Relaxed crystal structures

CaY2Se4 (Imma), relaxed in r2SCAN:
{"group": "Imma", "cell": {"a": 8.292, "b": 8.329, "c": 11.497}, "sites": [["Ca", "4b", 0, 0, 0.5], ["Y", "4a", 0, 0, 0], ["Y", "4d", 0.25, 0.25, 0.75], ["Se", "8h", 0, 0.9866, 0.2463], ["Se", "8i", 0.2429, 0.25, 1.0002]]}

Ca2SnSe4 (Fd-3m), relaxed in r2SCAN:
{"group": "Fd-3m", "origin": 2, "cell": {"a": 11.745}, "sites": [["Sn", "8a", 0.125, 0.125, 0.125], ["Ca", "16d", 0.5, 0.5, 0.5], ["Se", "32e", 0.2506, 0.2506, 0.2506]]}

Ca2HfSe4 (Fd-3m), relaxed in r2SCAN:
{"group": "Fd-3m", "origin": 2, "cell": {"a": 11.743}, "sites": [["Hf", "8a", 0.125, 0.125, 0.125], ["Ca", "16d", 0.5, 0.5, 0.5], ["Se", "32e", 0.249, 0.249, 0.249]]}

Ca5Y2Se8 (Immm), relaxed in r2SCAN:
{"group": "Immm", "cell": {"a": 8.347, "b": 8.281, "c": 11.842}, "sites": [["Y", "2c", 0.5, 0.5, 0], ["Y", "2b", 0, 0.5, 0.5], ["Ca", "2d", 0.5, 0, 0.5], ["Ca", "8k", 0.25, 0.25, 0.25], ["Se", "4i", 0, 0, 0.2591], ["Se", "4j", 0.5, 0, 0.246], ["Se", "8n", 0.2596, 0.2506, 0]]}

Ca4Y2Se7 (P-1), relaxed in r2SCAN:
{"group": "P-1", "cell": {"a": 7.257, "b": 7.198, "c": 7.171, "alpha": 99.34, "beta": 100.31, "gamma": 99.01}, "sites": [["Y", "2i", 0.5719, 0.2785, 0.1413], ["Ca", "2i", 0.1371, 0.5711, 0.2787], ["Ca", "2i", 0.2742, 0.138, 0.5648], ["Se", "2i", 0.3706, 0.9307, 0.2101], ["Se", "2i", 0.232, 0.3734, 0.9298], ["Se", "2i", 0.9183, 0.2208, 0.3613], ["Se", "1h", 0.5, 0.5, 0.5]]}
